Relaxed surfaces of TbCa2As2Au2 (R-3m)

Miller indices refer to the conventional cell with roughly a = 4.3 Å, c = 33.9 Å. A slab's termination, or an adsorbate's site, needn't be the most stable one. Unless it was free, the lattice is the bulk crystal's, which may come from another functional.

A (0001) slab (4 As, 4 Au, 4 Ca and 2 Tb atoms), relaxed in r2SCAN with the first 6 atoms held:
14
Lattice="4.266 0 0 0 7.389 0 0 0 26.8609" pbc="T T F"
As 2.133 1.231 12.42
As 0 4.926 12.42
Tb 0 2.463 14.042
Tb 2.133 6.157 14.042
As 0 0 15.665
As 2.133 3.694 15.665
Au 2.133 6.74 8.721
Au 0 2.288 8.805
Au 0 5.007 8.868
Ca 2.133 3.652 10.717
Ca 0 0.028 10.859
Ca 0 4.814 17.121
Ca 2.133 1.347 17.232
Au 0 2.52 19.044

A (0001) slab (2 As, 2 Au, 2 Ca and 1 Tb atoms), relaxed in r2SCAN:
7
Lattice="4.266 0 0 -2.133 3.6945 0 0 0 25.6372" pbc="T T F"
Au 0 0 7.811
Ca 2.133 1.231 9.467
As 0 2.463 11.251
Tb 0 0 12.819
As 2.133 1.231 14.386
Ca 0 2.463 16.17
Au 0 0 17.826

A (01-15) slab (16 As, 16 Au, 16 Ca and 8 Tb atoms), relaxed in r2SCAN with the first 20 atoms held:
56
Lattice="8.5321 0 0 2.133 13.0279 0 0 0 28.4032" pbc="T T F"
As 4.266 7.524 12.096
As 8.532 7.524 12.096
Ca 2.133 5.526 12.422
Ca 6.399 5.526 12.422
Au 4.266 3.27 12.609
Au 8.532 3.27 12.609
Au 4.266 1.027 14.202
Au 8.532 1.027 14.202
Ca 4.266 11.799 14.389
Ca 8.532 11.799 14.389
As 2.133 9.801 14.715
As 6.399 9.801 14.715
Tb 4.266 7.789 15.033
Tb 8.532 7.789 15.033
As 2.133 5.778 15.352
As 6.399 5.778 15.352
Ca 4.266 3.78 15.678
Ca 8.532 3.78 15.678
Au 2.133 1.524 15.865
Au 6.399 1.524 15.865
As 4.266 0.204 8.123
As 8.538 0.209 8.13
Ca 2.14 2.087 8.052
Ca 6.4 2.081 8.05
Tb 8.542 11.248 8.682
Tb 4.26 11.261 8.691
As 2.137 9.258 8.801
As 6.398 9.298 8.811
Au 6.399 5.034 8.939
Ca 4.289 7.359 9.174
Ca 8.512 7.362 9.176
Au 4.038 4.142 9.639
Au 8.786 4.16 9.588
Au 6.406 2.773 10.896
Au 2.125 2.85 10.976
Ca 4.308 0.501 11.091
Ca 8.492 0.495 11.099
As 8.533 11.54 11.498
As 4.267 11.585 11.502
Tb 2.135 9.521 11.775
Tb 6.398 9.526 11.769
Au 6.4 12.759 16.55
Ca 2.133 9.949 17.669
Ca 6.398 9.961 17.73
Au 4.073 12.312 17.757
Au 8.731 12.326 17.756
As 4.269 7.996 17.999
As 8.53 7.997 18.005
Tb 2.133 6.04 18.154
Tb 6.4 6.038 18.158
As 4.268 4.108 18.632
As 8.531 4.067 18.638
Ca 2.159 2.156 18.906
Ca 6.375 2.159 18.921
Au 4.269 0 19.366
Au 2.137 12.872 19.49

A (0 1 -1 11) slab (20 As, 20 Au, 20 Ca and 10 Tb atoms), relaxed in r2SCAN with the first 26 atoms held:
70
Lattice="4.266 0 0 0 35.5144 0 0 0 27.3292" pbc="T T F"
Ca 2.133 10.45 11.82
Au 0 15.288 11.814
Ca 0 28.207 11.82
Au 2.133 33.045 11.814
Au 0 12.618 12.473
Ca 2.133 17.456 12.467
Au 2.133 30.375 12.473
Ca 0 35.213 12.467
As 2.133 1.677 12.897
As 0 19.434 12.897
Tb 0 3.665 13.338
Tb 2.133 21.422 13.338
As 2.133 5.654 13.779
As 0 23.411 13.779
Ca 0 7.632 14.209
Au 2.133 12.47 14.203
Ca 2.133 25.389 14.209
Au 0 30.227 14.203
Au 2.133 9.799 14.862
Ca 0 14.637 14.856
Au 0 27.557 14.862
Ca 2.133 32.395 14.856
As 2.133 16.616 15.285
As 0 34.373 15.285
Tb 2.133 0.847 15.727
Tb 0 18.604 15.727
Ca 0 5.71 7.86
Ca 2.133 23.467 7.86
As 2.133 7.491 8.084
As 0 25.248 8.084
Tb 0 9.379 8.775
Tb 2.133 27.136 8.775
As 2.133 11.359 8.994
As 0 29.116 8.994
Au 0 0.404 9.406
Au 2.133 18.161 9.406
Ca 0 13.242 9.51
Ca 2.133 30.999 9.51
Ca 2.133 2.397 10.137
Au 2.133 15.493 10.081
Ca 0 20.155 10.137
Au 0 33.25 10.081
As 0 4.462 10.407
As 2.133 22.219 10.407
Tb 2.133 6.461 10.963
Tb 0 24.218 10.963
As 0 8.464 11.459
As 2.133 26.222 11.459
As 0 2.824 16.113
As 2.133 20.581 16.113
Ca 2.133 4.747 16.488
Ca 0 22.504 16.488
Au 0 9.295 16.607
Au 2.133 27.052 16.607
Ca 2.133 11.96 17.166
Ca 0 29.717 17.166
Au 2.133 7.767 17.352
Au 0 25.524 17.352
As 0 13.845 17.733
As 2.133 31.603 17.733
Tb 2.133 15.912 18.009
Tb 0 33.669 18.009
Au 0 6.291 18.26
Au 2.133 24.048 18.26
As 2.133 0.101 18.6
As 0 17.859 18.6
Ca 0 2.143 18.886
Ca 2.133 19.9 18.886
Au 2.133 4.918 19.352
Au 0 22.675 19.352

A (01-18) slab (16 As, 16 Au, 16 Ca and 8 Tb atoms), relaxed in r2SCAN with the first 18 atoms held:
56
Lattice="8.5321 0 0 0 15.1286 0 0 0 26.5949" pbc="T T F"
Ca 0 15.064 11.263
Ca 4.266 15.064 11.263
Au 2.133 2.179 11.566
Au 6.399 2.179 11.566
Au 0 2.306 13.297
Au 4.266 2.306 13.297
Ca 2.133 4.55 13.6
Ca 6.399 4.55 13.6
As 0 6.571 13.712
As 4.266 6.571 13.712
Tb 2.133 8.604 13.834
Tb 6.399 8.604 13.834
As 0 10.637 13.955
As 4.266 10.637 13.955
Ca 2.133 12.658 14.067
Ca 6.399 12.658 14.067
Au 0 14.902 14.37
Au 4.266 14.902 14.37
Au 0 7.271 7.658
Ca 1.986 9.504 8.051
Ca 6.547 9.504 8.051
As 4.266 11.375 8.068
As 0 11.539 8.127
As 0 0.285 8.32
As 4.266 0.32 8.32
Tb 2.164 13.405 8.409
Tb 6.368 13.405 8.409
Ca 2.103 2.256 8.486
Ca 6.429 2.256 8.486
Au 0 4.637 8.542
Au 4.266 4.46 8.821
Au 2.04 4.667 10.386
Au 6.492 4.667 10.386
Ca 0 6.951 10.739
Ca 4.266 6.857 10.852
As 2.152 8.929 10.884
As 6.38 8.929 10.884
Tb 4.266 10.966 11.017
Tb 0 10.998 11.066
As 2.143 13.036 11.21
As 6.389 13.036 11.21
Au 2.138 15.108 16.1
Au 6.394 15.108 16.1
Ca 0 2.226 16.339
Ca 4.266 2.217 16.355
Tb 0 6.197 16.499
Tb 4.266 6.197 16.501
As 2.134 4.171 16.553
As 6.398 4.171 16.553
Au 4.266 13.22 16.675
As 2.158 8.136 16.775
As 6.374 8.136 16.775
Ca 0 10.055 16.841
Ca 4.266 10.196 16.848
Au 1.43 12.657 17.11
Au 7.102 12.657 17.11

A (0001) slab (8 As, 8 Au, 8 Ca and 4 Tb atoms), relaxed in r2SCAN with the first 12 atoms held:
28
Lattice="7.389 0 0 0 8.5321 0 0 0 26.8609" pbc="T T F"
As 4.926 0 12.42
As 1.231 2.133 12.42
As 4.926 4.266 12.42
As 1.231 6.399 12.42
Tb 2.463 0 14.042
Tb 6.157 2.133 14.042
Tb 2.463 4.266 14.042
Tb 6.157 6.399 14.042
As 0 0 15.665
As 3.694 2.133 15.665
As 0 4.266 15.665
As 3.694 6.399 15.665
Au 0.239 6.399 8.609
Au 5.726 2.133 8.722
Au 2.531 4.873 8.699
Au 5.306 4.925 8.664
Au 2.531 7.925 8.699
Au 5.306 7.873 8.664
Ca 3.674 2.133 10.743
Ca 0.009 0.032 10.787
Ca 0.009 4.234 10.787
Ca 3.707 6.399 10.907
Ca 4.812 0.001 17.12
Ca 4.812 4.266 17.12
Ca 1.35 2.133 17.233
Ca 1.35 6.399 17.232
Au 2.522 4.267 19.052
Au 2.522 8.531 19.052
